Relaxed point defects in Ni8GeSi7 (P-1)

Each is one defect in a periodic cell, named by the atoms that it adds and removes. Nearby atoms may have rearranged, and its site needn't be the most stable one. Unless it was free, the lattice is the bulk crystal's, which may come from another functional.

One interstitial C atom (CGe4Ni32Si28), relaxed in r2SCAN with the lattice free:
65
Lattice="-4.1611 3.8896 -6.8218 8.2534 -7.6794 0.0994 -6.9798 -7.4973 0.019" pbc="T T T"
Ni -5.082 1.294 -6.11
Ni -9.838 -4.795 -5.968
Ni -8.586 -2.455 -5.963
Ni -6.369 -1.05 -6.002
Si -2.592 -10.324 -5.893
Ni -5.712 -8.635 -5.938
Si -2.179 -7.168 -5.887
Si 0.911 -6.58 -5.913
Si -6.734 -6.5 -5.904
Ni -4.462 -6.312 -5.935
Si 1.31 -3.409 -5.922
Si -6.425 -3.347 -5.905
Ni -0.891 -2.521 -5.927
Si -2.841 0.438 -5.946
Ni -2.163 -4.914 -5.848
Si -3.097 -2.764 -5.828
Ni -0.643 -6.4 -4.255
Ni 1.58 -5.005 -4.271
Ni -6.105 -4.939 -4.259
Si -3.878 -4.709 -4.29
Si -0.61 -4.066 -4.281
Si -8.329 -4.036 -4.266
Ni -4.816 -2.566 -4.324
Ge -4.832 -0.243 -4.311
Ni -1.905 -8.761 -4.193
Si 0.337 -8.561 -4.186
Ge -4.18 -7.892 -4.217
Si 3.83 -4.853 -4.207
Ni 2.857 -2.716 -4.223
Ni -2.529 -1.123 -4.237
Si -0.281 -0.98 -4.204
Ni -1.319 1.177 -4.225
Ni -2.283 -4.783 -2.755
Si -3.246 -2.702 -2.618
Ni -1.556 -12.489 -2.481
Ge 1.942 -10.996 -2.452
Si -2.573 -10.352 -2.488
Ni -0.333 -10.138 -2.461
Ni -5.704 -8.629 -2.474
Si -2.28 -7.301 -2.452
Si -6.687 -6.493 -2.527
Ni -4.412 -6.308 -2.463
Ge 1.3 -3.47 -2.474
Ni -0.961 -2.567 -2.505
Ni 1.853 -8.659 -2.447
Si 5.407 -7.26 -2.445
Si 0.906 -6.514 -2.448
Ni 3.18 -6.384 -2.437
C -0.942 -6.07 -2.278
Si -3.749 -4.726 -0.875
Si -0.748 -4.369 -0.946
Si -0.298 -0.977 -0.856
Si -0.024 -11.746 -0.783
Ni 3.492 -10.255 -0.756
Ni 5.687 -8.855 -0.788
Ni -1.93 -8.823 -0.754
Si 3.48 -7.988 -0.779
Si -4.13 -7.916 -0.802
Ni 6.954 -6.515 -0.785
Si 3.863 -4.825 -0.801
Ni 2.854 -2.692 -0.78
Ni 2.224 -12.618 -0.721
Si 0.384 -8.656 -0.695
Ni 1.613 -5.043 -0.723
Ni -0.559 -6.593 -0.45

One interstitial H atom (Ge4HNi32Si28), relaxed in r2SCAN with the lattice free:
65
Lattice="-4.1007 3.827 -6.6674 8.1996 -7.6536 0.0047 -7.0596 -7.6071 -0.0011" pbc="T T T"
Si -2.678 -10.47 -5.865
Si -2.262 -7.237 -5.853
Si 0.874 -6.619 -5.86
Ni -4.492 -6.381 -5.886
Ni -6.375 -1.163 -5.857
Ni 1.275 -1.198 -5.861
Ni -5.067 1.258 -5.885
Si -6.745 -6.642 -5.837
Ni -9.861 -4.953 -5.844
Ni -2.227 -4.973 -5.849
Si 1.247 -3.468 -5.838
Si -6.384 -3.443 -5.832
Si -3.213 -2.83 -5.83
Ni -8.602 -2.602 -5.834
Ni -0.959 -2.614 -5.826
Si -2.844 0.382 -5.837
H -0.824 -10.031 -4.153
Ni -1.949 -8.813 -4.167
Si 0.329 -8.495 -4.156
Ge -4.244 -7.986 -4.173
Ni -0.735 -6.454 -4.165
Ni -6.084 -5.064 -4.209
Ni 1.534 -5.069 -4.205
Si -3.821 -4.82 -4.176
Si 3.799 -4.834 -4.172
Si -8.298 -4.261 -4.184
Si -0.703 -4.192 -4.176
Ni -4.802 -2.681 -4.211
Ni 2.836 -2.701 -4.203
Ni -2.534 -1.213 -4.17
Si -0.289 -1.023 -4.156
Ge -4.808 -0.357 -4.175
Ni -1.298 1.117 -4.168
Ni -1.665 -12.604 -2.505
Ge 1.846 -11.09 -2.5
Si -2.698 -10.455 -2.48
Ni -0.44 -10.253 -2.482
Ni -5.785 -8.751 -2.46
Ni 1.826 -8.763 -2.462
Si 5.359 -7.27 -2.494
Si -2.259 -7.233 -2.477
Si -6.756 -6.618 -2.497
Si 0.864 -6.599 -2.468
Ni -4.495 -6.376 -2.46
Ni 3.13 -6.392 -2.461
Ni -2.233 -4.969 -2.497
Ge 1.279 -3.463 -2.491
Si -3.237 -2.815 -2.519
Ni -0.997 -2.612 -2.495
Ni 5.626 -8.858 -0.854
Ni 2.1 -12.699 -0.785
Si -0.133 -11.842 -0.819
Ni 3.392 -10.277 -0.819
Ni -2.005 -8.838 -0.843
Si 0.249 -8.613 -0.828
Si -4.209 -7.994 -0.837
Si 3.42 -8.005 -0.836
Ni -0.738 -6.465 -0.807
Ni 6.887 -6.499 -0.84
Ni 1.533 -5.065 -0.772
Si -3.844 -4.793 -0.834
Si 3.791 -4.828 -0.823
Si -0.705 -4.198 -0.819
Ni 2.819 -2.658 -0.787
Si -0.318 -0.994 -0.841

One interstitial B atom (BGe4Ni32Si28), relaxed in r2SCAN with the lattice free:
65
Lattice="-4.0901 3.8208 -6.729 8.1795 -7.6354 0.0071 -7.0319 -7.5781 0.0029" pbc="T T T"
Si -2.64 -10.416 -5.862
Ni -5.771 -8.72 -5.896
Si -2.304 -7.255 -5.875
Si 0.982 -6.797 -5.863
Si -6.743 -6.574 -5.874
Ni -4.477 -6.348 -5.919
Ni -2.177 -4.952 -5.876
Ni -9.814 -4.932 -5.882
B -0.068 -4.882 -5.867
Si -6.351 -3.479 -5.873
Si 1.397 -3.337 -5.877
Si -3.202 -2.801 -5.872
Ni -8.561 -2.594 -5.858
Ni -0.929 -2.638 -5.862
Ni -6.302 -1.231 -5.899
Si -2.78 0.361 -5.882
Ni -4.999 1.246 -5.931
Ni -0.699 -6.416 -4.271
Ni 1.493 -5.044 -4.325
Ni -1.954 -8.81 -4.191
Si 0.281 -8.628 -4.191
Ge -4.224 -7.938 -4.176
Ni -6.06 -5.038 -4.212
Si -3.792 -4.807 -4.186
Si 3.797 -4.816 -4.214
Si -8.293 -4.166 -4.201
Ni -4.773 -2.688 -4.227
Ni 2.827 -2.689 -4.189
Ni -2.513 -1.219 -4.175
Si -0.281 -1.01 -4.172
Ge -4.771 -0.366 -4.21
Ni -1.289 1.143 -4.179
Si -0.82 -4.118 -4.048
Ni -1.642 -12.56 -2.52
Ge 1.885 -11.064 -2.474
Si -2.638 -10.416 -2.508
Ni -0.404 -10.207 -2.515
Ni -5.759 -8.71 -2.451
Ni 1.826 -8.748 -2.497
Si 5.364 -7.263 -2.486
Si -2.22 -7.231 -2.511
Si -6.726 -6.585 -2.504
Si 0.846 -6.591 -2.529
Ni -4.469 -6.352 -2.454
Ni 3.114 -6.34 -2.526
Ni -2.238 -4.97 -2.472
Ge 1.274 -3.467 -2.516
Si -3.251 -2.784 -2.484
Ni -1.01 -2.568 -2.43
Si 3.332 -7.928 -0.969
Ni -1.975 -8.817 -0.851
Ni 2.103 -12.669 -0.762
Si -0.121 -11.772 -0.828
Si 0.284 -8.599 -0.828
Si -4.179 -7.962 -0.819
Ni -0.716 -6.473 -0.815
Ni 6.883 -6.467 -0.847
Ni 1.544 -5.071 -0.794
Si -3.825 -4.805 -0.803
Si 3.794 -4.817 -0.831
Si -0.669 -4.21 -0.8
Ni 2.825 -2.657 -0.814
Si -0.303 -0.966 -0.811
Ni 3.425 -10.219 -0.692
Ni 5.589 -8.824 -0.748

One interstitial N atom (Ge4NNi32Si28), relaxed in r2SCAN with the lattice free:
65
Lattice="-4.2038 3.8962 -6.5351 8.3703 -7.7782 0.0374 -7.1739 -7.6959 -0.0129" pbc="T T T"
Ni -4.581 -6.436 -5.872
Ni -2.317 -4.999 -5.886
Ni -5.892 -8.858 -5.767
Si -2.358 -7.287 -5.761
Si -6.845 -6.681 -5.753
Si -3.265 -2.885 -5.776
Si -2.654 -10.599 -5.678
Ni -10.039 -4.966 -5.717
Si -6.543 -3.425 -5.695
Si 1.265 -3.423 -5.703
Ni -0.989 -2.585 -5.72
Ni -6.516 -1.14 -5.672
Si -2.929 0.463 -5.695
Ni -5.169 1.316 -5.717
Si 0.948 -6.774 -5.631
Ni -8.753 -2.591 -5.624
Ni -0.84 -6.433 -4.201
Ni -6.167 -5.09 -4.151
Ni -4.86 -2.719 -4.166
Ni -2.058 -8.904 -4.082
Si 0.147 -8.64 -4.081
Ge -4.329 -8.048 -4.118
Ni 1.561 -5.08 -4.137
Si -3.886 -4.863 -4.146
Si -8.458 -4.256 -4.072
Si -0.766 -4.207 -4.137
Ni 2.866 -2.707 -4.105
Ni -2.557 -1.206 -4.124
Si -0.306 -0.974 -4.07
Ge -4.841 -0.378 -4.089
Ni -1.294 1.187 -4.094
Si 3.846 -4.874 -4.045
N 0.762 -8.114 -2.525
Si -2.33 -7.257 -2.452
Si -6.83 -6.663 -2.458
Si 0.802 -6.364 -2.452
Ni -2.279 -4.999 -2.461
Si -3.289 -2.825 -2.467
Ni -1.033 -2.626 -2.46
Ge 1.892 -11.217 -2.408
Si -2.743 -10.567 -2.449
Ni -0.539 -10.537 -2.404
Ni -5.879 -8.811 -2.407
Si 5.526 -7.377 -2.414
Ni 3.28 -6.46 -2.36
Ni -4.563 -6.415 -2.426
Ni 5.467 -5.104 -2.416
Ge 1.269 -3.431 -2.426
Ni 2.39 -8.998 -2.207
Ni -2.058 -8.894 -0.851
Si 0.187 -8.668 -0.931
Si -0.073 -12.056 -0.82
Ni -4.306 -10.344 -0.773
Si -4.267 -8.044 -0.8
Ni 7.083 -6.605 -0.768
Si -3.89 -4.852 -0.796
Si 3.83 -4.833 -0.794
Si -0.747 -4.208 -0.778
Si -0.312 -0.982 -0.8
Ni 2.206 -12.878 -0.72
Ni 3.581 -10.472 -0.684
Ni 5.811 -8.99 -0.748
Si 3.673 -8.119 -0.7
Ni -0.802 -6.453 -0.726
Ni 1.549 -5.092 -0.72

One interstitial F atom (FGe4Ni32Si28), relaxed in r2SCAN with the lattice free:
65
Lattice="-4.114 3.8284 -6.6587 8.2676 -7.7227 -0.0604 -7.0826 -7.6372 -0.0169" pbc="T T T"
Ni 1.305 -1.247 -5.962
Si -2.231 -7.345 -5.868
Si -6.676 -6.677 -5.945
Ni -4.454 -6.439 -5.917
Ni -2.227 -5.072 -5.864
Si -6.421 -3.478 -5.865
Si -3.238 -2.981 -5.938
Ni -0.931 -2.733 -5.918
Ni -6.404 -1.202 -5.887
Si -2.872 0.336 -5.889
Ni -5.086 1.217 -5.858
Si -2.576 -10.576 -5.847
Si 0.9 -6.778 -5.845
Si 1.283 -3.531 -5.811
Ni -8.615 -2.62 -5.812
Ni -2.833 2.63 -5.845
Ni -8.223 -6.468 -4.441
Ni -2.587 -1.511 -4.442
Si -0.294 -1.083 -4.294
Ni -1.959 -8.918 -4.197
Si 0.29 -8.719 -4.23
Ge -4.263 -8.073 -4.217
Ni -0.721 -6.547 -4.191
Ni -6.088 -5.067 -4.231
Ni 1.578 -5.149 -4.233
Si -3.83 -4.879 -4.186
Si 3.873 -4.923 -4.185
Si -0.7 -4.273 -4.209
Si -8.409 -4.241 -4.167
Ni -4.819 -2.758 -4.249
Ni 2.87 -2.762 -4.249
Ge -4.882 -0.423 -4.199
F -2.458 0.068 -3.144
Ge 1.898 -11.188 -2.585
Ni -0.402 -10.319 -2.574
Ni -0.994 -2.65 -2.553
Si -2.687 -10.458 -2.53
Ni 1.844 -8.865 -2.533
Ni -5.852 -8.788 -2.508
Si -2.284 -7.299 -2.539
Si 0.865 -6.707 -2.534
Si -6.813 -6.617 -2.546
Ni 3.114 -6.461 -2.489
Ni -4.531 -6.448 -2.506
Ni -2.236 -5.031 -2.522
Ge 1.287 -3.486 -2.528
Si -3.232 -2.851 -2.519
Ni -1.678 -12.532 -2.397
Si 5.193 -7.032 -1.818
Si -0.02 -11.86 -0.873
Ni 3.436 -10.432 -0.865
Ni -2 -8.869 -0.895
Si 0.258 -8.709 -0.904
Si 3.353 -8.191 -0.878
Si -4.245 -8.014 -0.853
Ni -0.746 -6.53 -0.882
Si -3.856 -4.853 -0.874
Si -0.719 -4.232 -0.851
Ni -0.035 -14.126 -0.803
Ni 2.165 -12.786 -0.842
Ni 1.5 -5.135 -0.821
Si 3.718 -4.798 -0.829
Ni 2.818 -2.641 -0.807
Si -0.363 -1.012 -0.849
Ni 5.648 -9.013 -0.742

One interstitial O atom (Ge4Ni32OSi28), relaxed in r2SCAN with the lattice free:
65
Lattice="-4.1351 3.8574 -6.7018 8.2644 -7.71 0.0102 -7.06 -7.6033 -0.0008" pbc="T T T"
Si -2.511 -10.522 -5.861
Ni -5.916 -8.536 -5.915
Si -2.24 -7.24 -5.872
Si 0.936 -6.718 -5.868
Si -6.793 -6.517 -5.881
Ni -4.47 -6.382 -5.919
Ni -9.86 -4.951 -5.883
Ni -2.217 -4.982 -5.882
Si 1.03 -3.837 -5.863
Si -6.368 -3.435 -5.876
Si -3.213 -2.826 -5.871
Ni -8.556 -2.581 -5.855
Ni -0.956 -2.631 -5.857
Ni -6.356 -1.156 -5.9
Si -2.832 0.385 -5.879
Ni -5.071 1.282 -5.921
O 2.112 -2.608 -5.841
Ni -1.923 -8.845 -4.238
Si 0.331 -8.663 -4.191
Ge -4.211 -7.976 -4.16
Ni -0.692 -6.518 -4.19
Ni 1.574 -5.186 -4.171
Ni -6.084 -5.029 -4.227
Si 3.875 -4.924 -4.159
Si -3.813 -4.832 -4.201
Si -8.342 -4.169 -4.192
Si -0.712 -4.236 -4.161
Ni -4.796 -2.686 -4.245
Ni -2.545 -1.204 -4.188
Si -0.313 -0.987 -4.173
Ge -4.813 -0.35 -4.21
Ni -1.312 1.178 -4.187
Ni -4.006 -10.37 -4.091
Si -6.701 -6.614 -2.57
Si -3.234 -2.849 -2.554
Ni -1.593 -12.654 -2.458
Ge 1.928 -11.136 -2.499
Si -2.567 -10.489 -2.459
Ni -0.348 -10.251 -2.545
Ni -5.76 -8.764 -2.518
Ni 1.891 -8.805 -2.482
Si -2.222 -7.259 -2.518
Si 5.449 -7.319 -2.486
Si 0.896 -6.686 -2.484
Ni 3.179 -6.461 -2.467
Ni -4.458 -6.358 -2.455
Ni -2.211 -4.985 -2.504
Ge 1.322 -3.484 -2.541
Ni -0.979 -2.641 -2.53
Ni 0.071 -14.182 -0.96
Si -0.049 -11.835 -0.877
Ni 5.701 -8.984 -0.914
Ni -1.959 -8.844 -0.868
Si 3.461 -8.071 -0.882
Si -4.181 -7.996 -0.855
Si 3.786 -4.835 -0.861
Si -0.279 -1.034 -0.876
Ni 3.473 -10.357 -0.807
Si 0.299 -8.656 -0.841
Ni -0.698 -6.499 -0.824
Ni 1.547 -5.093 -0.802
Si -3.815 -4.803 -0.826
Si -0.671 -4.216 -0.831
Ni 2.839 -2.655 -0.829
Ni 2.18 -12.737 -0.738
